Relaxed structures: AlAs0.375P0.625/AlAs0.25P0.75 on GaP(001)

Each layer is strained to the substrate's lattice, and an alloy is one quasirandom cell.

A superlattice of the two layers (Al48As17P31), relaxed in r2SCAN:
96
Lattice="7.6863 0 0 0 7.6863 0 0 0 33.6733" pbc="T T T"
Al 3.898 3.852 0.684
Al 7.632 3.878 0.707
Al 3.888 7.678 0.67
Al 7.642 7.651 0.692
As 1.925 3.857 2.099
P 5.761 3.857 2.124
As 1.925 7.672 2.096
P 5.762 7.673 2.104
Al 1.922 1.921 3.535
Al 5.766 1.918 3.468
Al 5.792 5.769 3.512
Al 1.891 5.765 3.578
P 7.669 5.766 4.948
As 3.861 1.92 4.967
As 7.67 1.92 4.963
As 3.858 5.766 4.977
Al 3.848 0 6.434
Al 3.848 3.843 6.432
Al 7.68 3.892 6.375
Al 7.681 7.638 6.377
P 1.904 3.858 7.774
P 5.782 3.858 7.774
P 1.904 7.672 7.774
P 5.782 7.672 7.774
Al 1.874 1.921 9.128
Al 5.811 1.921 9.115
Al 1.919 5.766 9.172
Al 5.768 5.765 9.159
As 3.852 1.92 10.539
P 7.676 1.92 10.536
P 3.854 5.767 10.535
P 7.677 5.766 10.537
Al 7.651 3.844 11.901
Al 7.647 7.685 11.908
Al 3.881 3.892 11.95
Al 3.885 7.638 11.957
P 5.784 3.858 13.33
P 5.783 7.671 13.349
As 1.905 3.858 13.352
As 1.905 7.671 13.354
Al 5.768 1.931 14.693
Al 5.821 5.754 14.738
Al 1.921 1.922 14.79
Al 1.863 5.764 14.834
As 3.875 1.933 16.202
As 7.657 1.932 16.206
As 3.871 5.753 16.18
P 7.655 5.754 16.224
Al 3.897 7.674 17.633
Al 7.632 7.651 17.617
Al 3.856 3.856 17.672
Al 7.673 3.878 17.657
P 1.921 3.857 19.027
As 1.921 7.675 19.024
P 5.765 3.855 19.051
P 5.765 7.673 19.052
Al 5.732 1.923 20.403
Al 1.956 1.962 20.424
Al 5.763 5.763 20.44
Al 1.923 5.726 20.461
P 3.848 1.927 21.825
As 7.682 1.926 21.836
P 3.847 5.759 21.818
P 7.681 5.759 21.819
Al 3.848 3.853 23.201
Al 7.682 3.893 23.241
Al 0.001 7.636 23.233
Al 3.842 7.677 23.193
P 1.931 3.867 24.587
P 5.755 3.867 24.587
P 1.931 7.662 24.587
P 5.755 7.661 24.587
Al 1.922 1.921 25.917
Al 5.764 1.927 25.912
Al 1.927 5.764 26
Al 5.758 5.758 25.995
As 3.846 1.93 27.376
As 7.683 1.93 27.375
P 3.846 5.756 27.37
P 7.683 5.756 27.373
Al 0.003 3.885 28.812
Al 3.84 3.893 28.802
Al 3.878 7.636 28.766
Al 7.65 7.644 28.776
P 1.929 3.867 30.192
P 5.758 3.865 30.17
As 1.928 7.666 30.195
P 5.757 7.664 30.173
Al 5.718 1.924 31.512
Al 1.971 1.965 31.58
Al 1.923 5.725 31.639
Al 5.763 5.762 31.57
P 3.871 1.93 32.973
As 7.662 1.929 32.952
P 3.869 5.757 32.974
P 7.66 5.757 32.972
